Relaxed surfaces of GeSSe (P21/c)

Miller indices refer to the conventional cell with roughly a = 7.2 Å, b = 7.5 Å, c = 6.2 Å, beta = 117.0°. A slab's termination, or an adsorbate's site, needn't be the most stable one. Unless it was free, the lattice is the bulk crystal's, which may come from another functional.

A (100) slab (8 Ge, 8 S and 8 Se atoms), relaxed in r2SCAN+rVV10:
24
Lattice="6.3405 0 0 0 7.7638 0 0 0 23.7795" pbc="T T F"
Se 4.854 0.915 6.909
Se 1.683 2.967 6.909
S 4.899 4.786 7.337
S 1.729 6.859 7.337
Ge 2.691 1.053 7.835
Ge 5.861 2.829 7.835
Ge 4.69 4.921 9.56
Ge 1.52 6.725 9.56
S 2.481 0.919 10.06
S 5.652 2.963 10.06
Se 2.516 4.797 10.472
Se 5.686 6.849 10.472
Se 0.697 0.915 13.307
Se 3.867 2.967 13.307
S 0.731 4.801 13.719
S 3.901 6.845 13.719
Ge 4.862 1.039 14.219
Ge 1.692 2.843 14.219
Ge 0.521 4.935 15.945
Ge 3.691 6.711 15.945
S 4.654 0.904 16.443
S 1.483 2.978 16.443
Se 4.699 4.797 16.871
Se 1.529 6.849 16.871
